Relaxed structures from a DFT study of these cases:
- MoOCl4 adsorbed on a full inhibitor layer of butylphosphonic acid (bound by BuPO3H2 → PC4H10O3* + ½ H2; 5.6 per nm²) on bare TiN(100)
- the reaction MoOCl4 → MoOCl3* + Cl* at a full inhibitor layer of butylphosphonic acid (bound by BuPO3H2 → PC4H10O3* + ½ H2; 5.6 per nm²) on bare TiN(100)
- the reaction [C4H9O3P]H* + MoOCl4 → [C4H9O3P]MoOCl3* + HCl at a full inhibitor layer of butylphosphonic acid (bound by BuPO3H2 → PC4H10O3* + ½ H2; 5.6 per nm²) on bare TiN(100)
- MoOCl4 adsorbed on a full inhibitor layer of butylphosphonic acid (bound by BuPO3H2 → PC4H10O3* + ½ H2; 5.6 per nm²), less one molecule per cell, on bare TiN(100)
- the reaction MoOCl4 → MoOCl3* + Cl* at a full inhibitor layer of butylphosphonic acid (bound by BuPO3H2 → PC4H10O3* + ½ H2; 5.6 per nm²), less one molecule per cell, on bare TiN(100)
- the reaction [C4H9O3P]H* + MoOCl4 → [C4H9O3P]MoOCl3* + HCl at a full inhibitor layer of butylphosphonic acid (bound by BuPO3H2 → PC4H10O3* + ½ H2; 5.6 per nm²), less one molecule per cell, on bare TiN(100)

They can include metastable forms and reference structures, such as a clean host or a free molecule. Learned potentials proposed many of the starting structures, and made any amorphous part.

A slab (C36Cl4H90MoN80O28P9Ti80), relaxed in r2SCAN+rVV10 with the first 80 atoms held:
328
Lattice="13.3585 0 0 0 13.3585 0 0 0 30" pbc="T T F"
N 0 0 6
N 6.679 0 6
Ti 4.676 0.668 6
Ti 11.355 0.668 6
N 2.672 1.336 6
N 9.351 1.336 6
Ti 0.668 2.004 6
Ti 7.347 2.004 6
N 5.343 2.672 6
N 12.023 2.672 6
Ti 3.34 3.34 6
Ti 10.019 3.34 6
N 1.336 4.008 6
N 8.015 4.008 6
Ti 6.011 4.676 6
Ti 12.691 4.676 6
N 4.008 5.343 6
N 10.687 5.343 6
Ti 2.004 6.011 6
Ti 8.683 6.011 6
N 0 6.679 6
N 6.679 6.679 6
Ti 4.676 7.347 6
Ti 11.355 7.347 6
N 2.672 8.015 6
N 9.351 8.015 6
Ti 0.668 8.683 6
Ti 7.347 8.683 6
N 5.343 9.351 6
N 12.023 9.351 6
Ti 3.34 10.019 6
Ti 10.019 10.019 6
N 1.336 10.687 6
N 8.015 10.687 6
Ti 6.011 11.355 6
Ti 12.691 11.355 6
N 4.008 12.023 6
N 10.687 12.023 6
Ti 2.004 12.691 6
Ti 8.683 12.691 6
Ti 0 0 8.112
Ti 6.679 0 8.112
N 4.676 0.668 8.112
N 11.355 0.668 8.112
Ti 2.672 1.336 8.112
Ti 9.351 1.336 8.112
N 0.668 2.004 8.112
N 7.347 2.004 8.112
Ti 5.343 2.672 8.112
Ti 12.023 2.672 8.112
N 3.34 3.34 8.112
N 10.019 3.34 8.112
Ti 1.336 4.008 8.112
Ti 8.015 4.008 8.112
N 6.011 4.676 8.112
N 12.691 4.676 8.112
Ti 4.008 5.343 8.112
Ti 10.687 5.343 8.112
N 2.004 6.011 8.112
N 8.683 6.011 8.112
Ti 0 6.679 8.112
Ti 6.679 6.679 8.112
N 4.676 7.347 8.112
N 11.355 7.347 8.112
Ti 2.672 8.015 8.112
Ti 9.351 8.015 8.112
N 0.668 8.683 8.112
N 7.347 8.683 8.112
Ti 5.343 9.351 8.112
Ti 12.023 9.351 8.112
N 3.34 10.019 8.112
N 10.019 10.019 8.112
Ti 1.336 10.687 8.112
Ti 8.015 10.687 8.112
N 6.011 11.355 8.112
N 12.691 11.355 8.112
Ti 4.008 12.023 8.112
Ti 10.687 12.023 8.112
N 2.004 12.691 8.112
N 8.683 12.691 8.112
Ti 4.676 0.671 10.232
Ti 11.354 0.663 10.225
Ti 0.665 2.007 10.229
Ti 7.353 2.005 10.224
Ti 3.336 3.334 10.223
Ti 10.019 3.341 10.223
Ti 6.001 4.656 10.221
Ti 12.684 4.675 10.225
N 4.002 5.342 10.25
N 10.689 5.346 10.25
Ti 1.995 6.015 10.233
Ti 8.694 5.985 10.212
N 6.679 6.679 10.234
Ti 11.376 7.348 10.22
Ti 4.657 7.351 10.216
N 9.351 8.016 10.236
Ti 0.677 8.684 10.225
Ti 7.335 8.713 10.217
Ti 3.351 10.021 10.234
Ti 10.025 10.041 10.217
Ti 6.017 11.35 10.225
Ti 12.692 11.359 10.227
Ti 2.008 12.688 10.224
Ti 8.68 12.684 10.23
N 0.003 0.002 10.259
N 6.68 -0.001 10.261
N 2.67 1.334 10.26
N 9.352 1.334 10.262
N 5.343 2.666 10.257
N 12.021 2.671 10.261
N 1.333 4.01 10.258
N 8.013 4.004 10.252
N 0.002 6.68 10.262
N 2.67 8.018 10.262
N 5.342 9.35 10.257
N 12.027 9.354 10.254
N 1.34 10.686 10.26
N 8.019 10.69 10.267
N 4.013 12.023 10.265
N 10.688 12.028 10.261
Ti 6.683 6.677 12.211
Ti 9.345 8.013 12.212
N 4.668 0.684 12.307
N 11.362 0.652 12.286
N 0.655 2.023 12.302
N 7.354 1.987 12.285
N 3.343 3.324 12.287
N 10.007 3.36 12.291
N 6.002 4.699 12.301
N 12.691 4.665 12.288
Ti 4.001 5.34 12.344
N 1.993 6.032 12.318
N 8.673 6.026 12.332
N 4.69 7.322 12.282
N 11.331 7.372 12.291
N 0.676 8.667 12.286
N 7.361 8.668 12.342
N 3.345 10.031 12.318
N 10.027 9.994 12.283
N 6.027 11.327 12.283
N 12.686 11.373 12.3
N 2.016 12.672 12.285
N 8.679 12.706 12.305
Ti 6.692 -0.001 12.39
Ti 13.353 0.001 12.369
Ti 2.679 1.338 12.388
Ti 9.35 1.345 12.377
Ti 5.347 2.678 12.37
Ti 12.025 2.678 12.397
Ti 1.325 4.016 12.361
Ti 8.018 4.022 12.387
Ti 10.666 5.351 12.362
Ti 13.351 6.688 12.402
Ti 2.682 8.016 12.381
Ti 5.369 9.337 12.396
Ti 12.027 9.361 12.356
Ti 1.351 10.687 12.383
Ti 8.015 10.666 12.436
Ti 4.011 12.017 12.381
Ti 10.688 12.02 12.409
O 2.472 1.212 14.346
O 7.853 3.903 14.338
O 1.181 10.558 14.347
O 6.509 13.221 14.339
O 0.191 0.087 14.43
O 9.55 1.449 14.425
O 11.824 2.561 14.352
O 5.553 2.801 14.424
O 1.497 4.125 14.425
O 3.809 5.195 14.385
O 10.807 5.442 14.391
O 13.061 6.633 14.359
O 5.249 9.149 14.364
O 12.24 9.48 14.414
O 8.248 10.733 14.411
O 10.514 11.876 14.357
O 4.236 12.092 14.442
O 2.931 8.094 14.451
H 8.9 0.234 15.238
P 1.29 0.821 15.226
P 10.636 2.19 15.239
P 6.636 3.593 15.201
P 2.58 4.841 15.243
H 5.164 5.126 15.155
P 11.823 6.282 15.187
H 11.476 8.398 15.186
P 4.056 8.798 15.249
P -0.001 10.169 15.226
P 9.309 11.483 15.228
P 5.333 12.841 15.233
H 4.939 1.593 15.255
H 0.818 2.91 15.278
H 10.134 4.276 15.278
H 2.263 6.958 15.283
H 3.631 10.898 15.303
H 12.907 12.255 15.311
O 11.088 7.589 15.643
O 6.009 4.955 15.667
O 4.754 0.801 15.841
O 8.746 12.811 15.84
O 0.715 2.123 15.879
O 10.068 3.49 15.887
O 2.042 6.165 15.866
O 3.5 10.105 15.902
O 12.806 11.462 15.912
H 0.623 8.131 16.227
H 7.397 1.696 16.309
H 3.211 2.836 16.308
H 4.732 6.794 16.275
H 1.966 12.197 16.314
H 11.24 0.203 16.398
H 12.541 4.389 16.351
H 6.064 10.889 16.367
H 9.598 9.483 16.488
C 3.083 3.866 16.65
C 4.607 7.817 16.628
C 0.519 9.154 16.598
C 1.82 13.23 16.642
C 11.147 1.256 16.676
C 7.139 2.703 16.658
C 12.372 5.429 16.653
C 9.807 10.541 16.666
H 10.89 10.663 16.705
C 5.87 11.923 16.67
H 0.003 5.852 16.849
H 1.525 9.514 16.827
H 2.81 0.271 16.876
H 12.155 1.626 16.877
H 4.078 4.235 16.915
H 5.618 8.173 16.85
H 6.843 12.366 16.901
H 8.072 3.175 16.969
H 5.213 2.219 17.549
H 1.175 3.58 17.638
H 10.513 5.12 17.74
H 2.702 7.673 17.663
H 12.01 8.821 17.657
H 4.01 11.522 17.713
H 13.28 12.943 17.662
H 9.296 0.99 17.774
C 6.173 2.642 17.843
C 10.28 1.44 17.926
C 2.176 3.937 17.881
C 11.52 5.495 17.921
C 3.754 7.846 17.899
C 13.012 9.208 17.859
C 4.968 12.007 17.907
C 0.928 13.297 17.886
C 9.209 10.991 18.007
H 10.115 2.507 18.104
H 8.162 10.691 18.065
H 9.234 12.082 18.082
H 4.758 13.059 18.126
H 0.836 0.979 18.21
H 5.995 3.656 18.211
H 2.075 4.979 18.198
H 11.409 6.536 18.241
H 12.892 10.251 18.166
Cl 7.712 8.013 18.338
H 4.177 5.802 18.406
H 3.822 8.837 18.361
H 6.957 0.784 18.586
H 2.926 2.084 18.665
H 12.28 3.637 18.67
H 0.431 7.379 18.681
H 1.672 11.435 18.659
C 4.219 6.784 18.89
H 5.905 10.333 18.904
C 6.771 1.799 18.964
C 2.749 3.106 19.023
C 12.201 4.677 19.017
Cl 8.175 4.978 18.989
C 0.287 8.42 18.999
H 10.045 9.305 19.043
C 1.515 12.461 19.017
H 11.102 13.119 18.998
H 13.233 5.03 19.127
H 5.273 6.961 19.113
C 5.619 11.367 19.13
C 10.937 0.832 19.159
H 7.746 2.214 19.23
H 1.291 8.815 19.193
C 9.973 10.388 19.179
H 11 10.769 19.163
H 11.933 1.274 19.287
H 3.732 3.501 19.297
H 2.509 12.845 19.265
H 6.553 11.895 19.357
H 4.909 1.333 19.982
H 0.869 2.655 20.014
H 2.363 6.534 19.991
H 11.821 8.059 20.13
H 13.017 12.022 20.055
C 5.897 1.743 20.207
C 3.414 6.77 20.179
H 3.807 10.8 20.183
H 9.127 0.594 20.33
C 1.851 3.073 20.251
H 10.482 4.371 20.305
C 12.826 8.46 20.281
C 0.645 12.444 20.264
C 10.115 1.05 20.421
C 11.513 4.718 20.371
Mo 7.855 6.836 20.377
C 4.712 11.391 20.352
C 9.327 10.693 20.52
H 9.967 2.115 20.613
H 5.764 2.742 20.629
H 12.717 9.486 20.643
H 8.309 10.301 20.558
H 4.404 12.41 20.597
H 0.495 0.095 20.654
H 1.692 4.077 20.651
H 3.455 7.744 20.673
H 9.283 11.768 20.702
H 11.488 5.733 20.77
H 3.811 6.035 20.882
H 6.349 1.116 20.979
H 2.293 2.467 21.044
O 9.354 7.22 20.966
H 12.04 4.089 21.092
H 13.303 7.878 21.071
H 1.103 11.846 21.055
H 5.219 10.975 21.222
H 10.605 0.616 21.295
Cl 6.416 8.428 21.27
H 9.885 10.235 21.34
Cl 6.919 5.331 21.876

A slab (C36Cl4H90MoN80O28P9Ti80, net moment 1 μB), relaxed in r2SCAN+rVV10 with the first 80 atoms held:
328
Lattice="13.3585 0 0 0 13.3585 0 0 0 30" pbc="T T F"
N 0 0 6
N 6.679 0 6
Ti 4.676 0.668 6
Ti 11.355 0.668 6
N 2.672 1.336 6
N 9.351 1.336 6
Ti 0.668 2.004 6
Ti 7.347 2.004 6
N 5.343 2.672 6
N 12.023 2.672 6
Ti 3.34 3.34 6
Ti 10.019 3.34 6
N 1.336 4.008 6
N 8.015 4.008 6
Ti 6.011 4.676 6
Ti 12.691 4.676 6
N 4.008 5.343 6
N 10.687 5.343 6
Ti 2.004 6.011 6
Ti 8.683 6.011 6
N 0 6.679 6
N 6.679 6.679 6
Ti 4.676 7.347 6
Ti 11.355 7.347 6
N 2.672 8.015 6
N 9.351 8.015 6
Ti 0.668 8.683 6
Ti 7.347 8.683 6
N 5.343 9.351 6
N 12.023 9.351 6
Ti 3.34 10.019 6
Ti 10.019 10.019 6
N 1.336 10.687 6
N 8.015 10.687 6
Ti 6.011 11.355 6
Ti 12.691 11.355 6
N 4.008 12.023 6
N 10.687 12.023 6
Ti 2.004 12.691 6
Ti 8.683 12.691 6
Ti 0 0 8.112
Ti 6.679 0 8.112
N 4.676 0.668 8.112
N 11.355 0.668 8.112
Ti 2.672 1.336 8.112
Ti 9.351 1.336 8.112
N 0.668 2.004 8.112
N 7.347 2.004 8.112
Ti 5.343 2.672 8.112
Ti 12.023 2.672 8.112
N 3.34 3.34 8.112
N 10.019 3.34 8.112
Ti 1.336 4.008 8.112
Ti 8.015 4.008 8.112
N 6.011 4.676 8.112
N 12.691 4.676 8.112
Ti 4.008 5.343 8.112
Ti 10.687 5.343 8.112
N 2.004 6.011 8.112
N 8.683 6.011 8.112
Ti 0 6.679 8.112
Ti 6.679 6.679 8.112
N 4.676 7.347 8.112
N 11.355 7.347 8.112
Ti 2.672 8.015 8.112
Ti 9.351 8.015 8.112
N 0.668 8.683 8.112
N 7.347 8.683 8.112
Ti 5.343 9.351 8.112
Ti 12.023 9.351 8.112
N 3.34 10.019 8.112
N 10.019 10.019 8.112
Ti 1.336 10.687 8.112
Ti 8.015 10.687 8.112
N 6.011 11.355 8.112
N 12.691 11.355 8.112
Ti 4.008 12.023 8.112
Ti 10.687 12.023 8.112
N 2.004 12.691 8.112
N 8.683 12.691 8.112
Ti 4.677 0.672 10.231
Ti 11.354 0.662 10.224
Ti 0.665 2.008 10.228
Ti 7.353 2.005 10.222
Ti 3.337 3.334 10.222
Ti 10.019 3.342 10.222
Ti 6.001 4.657 10.22
Ti 12.684 4.675 10.224
Ti 1.993 6.016 10.233
Ti 8.693 5.985 10.211
N 6.679 6.68 10.234
Ti 11.376 7.348 10.219
Ti 4.656 7.35 10.215
N 9.351 8.016 10.236
Ti 0.678 8.683 10.225
Ti 7.335 8.713 10.216
Ti 3.35 10.021 10.234
Ti 10.025 10.04 10.216
Ti 6.017 11.349 10.224
Ti 12.692 11.36 10.226
Ti 2.008 12.687 10.223
Ti 8.679 12.684 10.229
N 0.003 0.002 10.259
N 6.68 -0.001 10.262
N 2.67 1.334 10.26
N 9.352 1.334 10.262
N 5.344 2.667 10.257
N 12.021 2.67 10.262
N 1.334 4.01 10.258
N 8.013 4.004 10.252
N 4.001 5.342 10.25
N 10.689 5.346 10.25
N 0.001 6.68 10.263
N 2.671 8.018 10.263
N 5.341 9.35 10.258
N 12.027 9.354 10.255
N 1.34 10.686 10.261
N 8.019 10.69 10.267
N 4.013 12.024 10.265
N 10.687 12.027 10.262
Ti 6.682 6.677 12.213
Ti 9.345 8.013 12.213
N 4.668 0.685 12.305
N 11.362 0.652 12.283
N 0.655 2.023 12.299
N 7.354 1.987 12.282
N 3.343 3.324 12.284
N 10.007 3.359 12.287
N 6.001 4.699 12.298
N 12.691 4.664 12.285
Ti 4 5.34 12.347
N 1.992 6.032 12.316
N 8.673 6.026 12.329
N 4.69 7.322 12.28
N 11.331 7.372 12.289
N 0.676 8.667 12.284
N 7.36 8.669 12.34
N 3.344 10.032 12.316
N 10.027 9.994 12.28
N 6.027 11.328 12.279
N 12.686 11.374 12.297
N 2.016 12.672 12.282
N 8.678 12.706 12.302
Ti 6.692 0 12.395
Ti 13.354 0.001 12.372
Ti 2.68 1.339 12.392
Ti 9.35 1.345 12.38
Ti 5.348 2.679 12.374
Ti 12.026 2.677 12.402
Ti 1.325 4.016 12.364
Ti 8.018 4.022 12.39
Ti 10.666 5.351 12.364
Ti 13.35 6.688 12.409
Ti 2.683 8.016 12.386
Ti 5.369 9.337 12.401
Ti 12.027 9.361 12.359
Ti 1.352 10.687 12.389
Ti 8.015 10.666 12.44
Ti 4.01 12.019 12.384
Ti 10.687 12.02 12.415
O 2.472 1.212 14.345
O 11.824 2.559 14.349
O 7.855 3.906 14.333
O 1.178 10.557 14.347
O 6.509 13.221 14.336
O 0.194 0.088 14.425
O 9.551 1.447 14.419
O 5.557 2.805 14.423
O 1.496 4.123 14.421
O 3.803 5.198 14.38
O 10.803 5.438 14.388
O 13.055 6.629 14.359
O 2.935 8.092 14.45
O 5.249 9.151 14.363
O 12.239 9.48 14.411
O 8.244 10.732 14.408
O 10.508 11.872 14.356
O 4.235 12.096 14.436
H 5.159 5.135 15.141
H 8.894 0.229 15.237
P 1.29 0.822 15.227
P 10.636 2.185 15.239
P 6.637 3.605 15.2
P 2.577 4.841 15.242
P 11.815 6.28 15.19
H 11.473 8.397 15.179
P 13.353 10.171 15.227
P 9.304 11.479 15.232
P 5.333 12.841 15.234
H 4.945 1.594 15.258
H 0.817 2.911 15.273
H 10.127 4.272 15.279
H 2.261 6.959 15.28
P 4.057 8.8 15.253
H 3.624 10.899 15.295
H 12.908 12.259 15.303
O 6.01 4.972 15.643
O 11.078 7.589 15.632
O 4.758 0.802 15.841
O 8.742 12.808 15.839
O 0.713 2.124 15.874
O 10.067 3.484 15.884
O 2.034 6.165 15.86
O 3.492 10.108 15.895
O 12.8 11.467 15.904
H 0.616 8.137 16.237
H 7.424 1.729 16.319
H 3.216 2.84 16.306
H 4.762 6.81 16.291
H 1.967 12.199 16.316
H 11.243 0.198 16.391
H 12.539 4.396 16.361
H 6.057 10.884 16.36
H 9.658 9.478 16.469
C 3.083 3.869 16.648
C 4.607 7.831 16.639
C 0.508 9.161 16.604
C 1.819 13.232 16.643
C 11.146 1.25 16.672
C 7.14 2.731 16.663
C 12.362 5.435 16.66
C 9.805 10.543 16.668
H 10.879 10.722 16.74
C 5.865 11.917 16.667
H 1.514 9.523 16.837
H 2.808 0.275 16.878
H 12.152 1.623 16.879
H 4.076 4.244 16.914
H 13.349 5.865 16.854
H 5.608 8.207 16.878
H 6.838 12.356 16.902
H 8.059 3.227 16.984
H 5.201 2.255 17.535
H 1.174 3.579 17.636
H 2.686 7.664 17.645
H 11.995 8.829 17.656
H 4 11.522 17.705
H 13.278 12.945 17.661
H 9.287 0.989 17.758
C 6.167 2.655 17.841
H 10.512 5.106 17.766
C 10.274 1.428 17.919
C 2.174 3.939 17.878
C 11.515 5.499 17.932
C 3.733 7.846 17.897
C 12.994 9.221 17.86
C 4.961 12.001 17.901
C 0.925 13.3 17.886
H 8.122 10.564 18.032
C 9.147 10.937 17.999
H 10.119 2.494 18.109
H 9.101 12.026 18.089
H 4.756 13.053 18.125
H 0.832 0.983 18.208
H 6.007 3.663 18.233
H 2.072 4.981 18.194
H 11.389 6.542 18.242
H 12.87 10.265 18.162
Cl 7.778 7.85 18.286
H 4.168 5.805 18.408
H 3.784 8.837 18.363
H 6.892 0.759 18.544
H 2.931 2.09 18.666
H 12.312 3.662 18.697
H 0.412 7.397 18.694
H 1.671 11.44 18.663
C 6.749 1.773 18.94
C 4.196 6.787 18.892
H 5.877 10.313 18.897
C 2.749 3.112 19.023
C 12.226 4.707 19.029
C 0.268 8.439 19.007
C 1.512 12.467 19.018
H 11.065 13.082 18.973
C 10.92 0.797 19.146
H 13.255 5.075 19.109
H 5.245 6.975 19.129
H 10.028 9.288 19.053
C 5.608 11.352 19.121
H 7.74 2.149 19.199
Cl 8.242 4.842 19.152
H 1.271 8.835 19.199
C 9.925 10.369 19.179
H 10.941 10.782 19.164
H 11.923 1.221 19.278
H 3.73 3.512 19.299
H 6.551 11.865 19.344
H 2.505 12.852 19.269
H 4.884 1.367 19.982
H 0.868 2.653 20.009
H 2.328 6.525 19.972
H 11.801 8.082 20.137
H 13.011 12.03 20.052
C 5.893 1.731 20.196
C 1.848 3.077 20.248
C 3.376 6.768 20.172
H 3.793 10.812 20.182
H 9.107 0.58 20.316
C 12.804 8.487 20.286
C 4.706 11.392 20.346
C 0.639 12.45 20.264
C 10.103 1.019 20.41
H 10.561 4.358 20.378
C 11.573 4.761 20.4
Mo 7.854 6.794 20.415
C 9.264 10.667 20.514
H 9.972 2.085 20.61
H 5.81 2.728 20.635
H 1.683 4.081 20.645
H 12.694 9.514 20.641
H 8.262 10.238 20.553
H 4.413 12.416 20.589
H 0.49 0.101 20.654
H 3.407 7.742 20.665
H 9.18 11.742 20.682
H 11.503 5.788 20.762
H 6.331 1.073 20.949
H 3.772 6.036 20.878
H 2.291 2.475 21.043
H 12.155 4.189 21.126
O 9.327 7.204 21.054
H 13.282 7.91 21.08
H 1.095 11.852 21.055
Cl 6.373 8.444 21.163
H 5.21 10.971 21.215
H 10.585 0.568 21.279
H 9.835 10.24 21.341
Cl 6.782 5.37 21.919
